Relaxed crystal structures

KNdPdO3 (C2/m), relaxed in PBE:
{"group": "C2/m", "cell": {"a": 13.355, "b": 3.966, "c": 7.585, "beta": 105.01}, "sites": [["K", "4i", 0.1435, 0, 0.0655], ["Nd", "4i", 0.1496, 0, 0.5788], ["Pd", "4i", 0.4932, 0, 0.7251], ["O", "4i", 0.0069, 0, 0.3111], ["O", "4i", 0.3316, 0, 0.6336], ["O", "4i", 0.3481, 0, 0.2221]]}

NdPd2O4 (I41/a), relaxed in PBE:
{"group": "I4_1/a", "origin": 2, "cell": {"a": 5.934, "c": 10.239}, "sites": [["Nd", "4b", 0, 0.25, 0.625], ["Pd", "8c", 0, 0, 0], ["O", "16f", 0.2988, 0.098, 0.0745]]}

NdNiO3 (Pnma), relaxed in PBE:
{"group": "Pbnm", "cell": {"a": 5.399, "b": 5.49, "c": 7.658}, "sites": [["Nd", "4c", 0.9891, 0.0497, 0.25], ["Ni", "4b", 0.5, 0, 0], ["O", "4c", 0.0761, 0.4868, 0.25], ["O", "8d", 0.7119, 0.2882, 0.0409]]}

Ag2NdO4 (I41/a), relaxed in PBE:
{"group": "I4_1/a", "origin": 2, "cell": {"a": 6.103, "c": 10.324}, "sites": [["Nd", "4b", 0, 0.25, 0.625], ["Ag", "8c", 0, 0, 0], ["O", "16f", 0.3048, 0.0975, 0.0705]]}

LiNd2IrO6 (P21/c), relaxed in PBE:
{"group": "P2_1/n", "cell": {"a": 5.449, "b": 5.831, "c": 7.775, "beta": 89.41}, "sites": [["Nd", "4e", 0.982, 0.0733, 0.2482], ["Ir", "2b", 0.5, 0, 0], ["Li", "2c", 0, 0.5, 0], ["O", "4e", 0.0968, 0.4715, 0.2541], ["O", "4e", 0.6793, 0.2874, 0.052], ["O", "4e", 0.2013, 0.1873, 0.9523]]}

SrNdNiO4 (I4mm), relaxed in PBE:
{"group": "I4mm", "cell": {"a": 3.839, "c": 12.206}, "sites": [["Ni", "2a", 0, 0, 0], ["Nd", "2a", 0, 0, 0.3596], ["Sr", "2a", 0, 0, 0.6377], ["O", "4b", 0, 0.5, 0.9886], ["O", "2a", 0, 0, 0.1656], ["O", "2a", 0, 0, 0.837]]}

NdNi2O4 (I41/a), relaxed in PBE:
{"group": "I4_1/a", "origin": 2, "cell": {"a": 5.766, "c": 9.683}, "sites": [["Nd", "4b", 0, 0.25, 0.625], ["Ni", "8c", 0, 0, 0], ["O", "16f", 0.278, 0.1039, 0.0772]]}

SrNdTi2O6 (Pmn21), relaxed in PBE:
{"group": "Pmn2_1", "cell": {"a": 7.858, "b": 5.591, "c": 5.542}, "sites": [["Nd", "2a", 0, 0.7912, 0.993], ["Sr", "2a", 0, 0.2749, 0.5047], ["Ti", "4b", 0.7499, 0.7474, 0.501], ["O", "2a", 0, 0.234, 0.0539], ["O", "2a", 0, 0.7405, 0.4269], ["O", "4b", 0.7802, 0.0251, 0.7261], ["O", "4b", 0.7872, 0.5379, 0.7899]]}

LiNd2WO6 (P21/c), relaxed in PBE:
{"group": "P2_1/n", "cell": {"a": 5.54, "b": 5.825, "c": 7.796, "beta": 89.55}, "sites": [["Nd", "4e", 0.9843, 0.0732, 0.2495], ["W", "2b", 0.5, 0, 0], ["Li", "2c", 0, 0.5, 0], ["O", "4e", 0.1027, 0.4724, 0.2577], ["O", "4e", 0.6808, 0.287, 0.0585], ["O", "4e", 0.2042, 0.1801, 0.9534]]}
